Relaxed surfaces of Zn2TeSe (P-4m2)

Miller indices refer to the conventional cell with roughly a = 4.2 Å, c = 6.0 Å. A slab's termination, or an adsorbate's site, needn't be the most stable one. Unless it was free, the lattice is the bulk crystal's, which may come from another functional.

A (112) slab with H added as an adsorbate (1 H, 4 Se, 4 Te and 8 Zn atoms, net moment 1 μB), relaxed in r2SCAN+rVV10 with the first 8 atoms held:
17
Lattice="5.8721 0 0 0 8.2867 0 0 0 20.6288" pbc="T T F"
Te 5.86 4.187 5.63
Se 5.84 8.166 5.892
Zn 4.822 1.972 6.42
Zn 4.598 6.23 6.572
Zn 1.301 4.206 7.885
Zn 1.329 8.16 7.901
Te 2.809 2.048 8.017
Se 2.798 6.171 8.16
Se 5.772 4.134 9.955
Te 5.755 8.264 10.147
Zn 4.269 2.187 10.211
Zn 4.254 6.057 10.194
Zn 1.931 0.141 11.711
Zn 1.415 4.055 11.873
Se 2.931 2.233 12.226
Te 3.072 6.266 12.519
H 0.837 4.97 13.047

A (112) slab with H added as an adsorbate (1 H, 4 Se, 4 Te and 8 Zn atoms, net moment 1 μB), relaxed in r2SCAN+rVV10 with the first 8 atoms held:
17
Lattice="5.8721 0 0 0 8.2867 0 0 0 20.6288" pbc="T T F"
Te 5.86 4.187 5.63
Se 5.84 8.166 5.892
Zn 4.822 1.972 6.42
Zn 4.598 6.23 6.572
Zn 1.301 4.206 7.885
Zn 1.329 8.16 7.901
Te 2.809 2.048 8.017
Se 2.798 6.171 8.16
Se 5.794 4.016 10
Te 5.719 8.128 10.124
Zn 4.265 2.057 10.246
Zn 4.224 5.92 10.272
H 3.002 4.661 10.489
Zn 1.79 3.98 11.522
Zn 1.838 8.278 11.742
Se 2.938 2.026 12.288
Te 2.895 6.122 12.676

A (112) slab with H added as an adsorbate (1 H, 4 Se, 4 Te and 8 Zn atoms), relaxed in r2SCAN+rVV10 with the first 8 atoms held:
17
Lattice="5.8721 0 0 0 8.2867 0 0 0 20.6288" pbc="T T F"
Te 5.86 4.187 5.63
Se 5.84 8.166 5.892
Zn 4.822 1.972 6.42
Zn 4.598 6.23 6.572
Zn 1.301 4.206 7.885
Zn 1.329 8.16 7.901
Te 2.809 2.048 8.017
Se 2.798 6.171 8.16
Se 5.716 4.185 9.933
Zn 4.397 2.101 10.123
Zn 4.17 6.188 10.243
Te 5.826 8.216 10.196
Zn 1.663 4.244 11.445
Se 2.644 2.038 11.943
Zn 1.39 8.086 12.48
Te 3.016 6.008 12.586
H 3.432 2.423 13.118

A (112) slab with H added as an adsorbate (1 H, 4 Se, 4 Te and 8 Zn atoms), relaxed in r2SCAN+rVV10 with the first 8 atoms held:
17
Lattice="5.8721 0 0 0 8.2867 0 0 0 20.6288" pbc="T T F"
Te 5.86 4.187 5.63
Se 5.84 8.166 5.892
Zn 4.822 1.972 6.42
Zn 4.598 6.23 6.572
Zn 1.301 4.206 7.885
Zn 1.329 8.16 7.901
Te 2.809 2.048 8.017
Se 2.798 6.171 8.16
Se 5.717 4.124 9.912
Zn 4.299 2.088 10.194
Zn 4.259 6.13 10.202
Te 5.8 8.239 10.162
Zn 1.611 4.137 11.47
Zn 2.129 0.022 11.72
Se 3.042 2.337 12.28
Te 3.086 5.959 12.536
H 3.684 3.904 12.731

A (112) slab (4 Se, 4 Te and 8 Zn atoms), relaxed in r2SCAN+rVV10 with the first 8 atoms held:
16
Lattice="5.8721 0 0 0 8.2867 0 0 0 20.6288" pbc="T T F"
Te 5.86 4.187 5.63
Se 5.84 8.166 5.892
Zn 4.822 1.972 6.42
Zn 4.598 6.23 6.572
Zn 1.301 4.206 7.885
Zn 1.329 8.16 7.901
Te 2.809 2.048 8.017
Se 2.798 6.171 8.16
Se 5.736 4.121 9.969
Te 5.745 8.244 10.112
Zn 4.265 2.132 10.226
Zn 4.238 6.085 10.243
Zn 1.662 4.063 11.559
Zn 1.887 0.034 11.706
Se 2.903 2.125 12.237
Te 2.927 6.106 12.497

A (112) slab (5 Se, 5 Te and 10 Zn atoms), relaxed in r2SCAN+rVV10:
20
Lattice="5.8721 0 0 0 8.2867 0 0 0 22.7005" pbc="T T F"
Te 0.052 4.186 6.93
Se 5.871 8.178 7.138
Zn 4.847 1.978 7.66
Zn 4.625 6.236 7.774
Te 2.821 2.059 9.238
Zn 1.288 4.197 9.244
Zn 1.366 8.167 9.155
Se 2.809 6.163 9.337
Zn 4.295 6.096 11.317
Zn 4.295 2.119 11.383
Se 5.785 4.108 11.35
Te 5.793 8.251 11.35
Se 2.809 2.053 13.364
Zn 1.366 0.049 13.546
Zn 1.288 4.019 13.456
Te 2.821 6.157 13.463
Zn 4.625 1.98 14.927
Zn 4.847 6.238 15.04
Se 5.871 0.038 15.562
Te 0.052 4.029 15.77

A (112) slab with CO added as an adsorbate (1 C, 1 O, 10 Se, 10 Te and 20 Zn atoms), relaxed in r2SCAN+rVV10 with the first 24 atoms held:
42
Lattice="5.8721 8.2867 0 -5.8721 8.2867 0 0 0 22.7005" pbc="T T F"
Te 0.052 4.186 5.68
Te 0.052 12.473 5.68
Se -0.001 8.178 5.888
Se -0.001 16.465 5.888
Zn -1.025 1.978 6.41
Zn -1.025 10.265 6.41
Zn -1.247 6.236 6.524
Zn -1.247 14.523 6.524
Zn -4.507 8.167 7.905
Zn 1.366 8.167 7.905
Zn 1.288 4.197 7.994
Te -3.051 10.346 7.988
Te 2.821 10.346 7.988
Zn 1.288 12.483 7.994
Se -3.063 6.163 8.087
Se 2.809 6.163 8.087
Se -0.087 4.108 10.1
Zn -1.578 6.096 10.067
Zn 4.295 6.096 10.067
Te -0.079 8.251 10.1
Te 5.793 8.251 10.1
Zn -1.578 10.406 10.133
Zn 4.295 10.406 10.133
Se -0.087 12.395 10.1
Se -3.051 10.343 12.095
Se 2.809 10.34 12.117
Zn 1.307 4.011 12.189
Te -3.05 6.149 12.223
Te 2.82 6.169 12.221
Zn 1.274 12.295 12.206
Zn -4.488 8.346 12.278
Zn 1.347 8.349 12.303
Zn -1.241 1.975 13.666
Zn -1.013 6.241 13.795
Zn -1.016 14.52 13.795
Zn -1.462 10.249 13.921
Se 0.015 0.041 14.307
Se -0.012 8.331 14.319
Te 0.064 4.021 14.508
Te 0.041 12.301 14.512
C -2.694 10.105 15.686
O -3.077 10.044 16.741
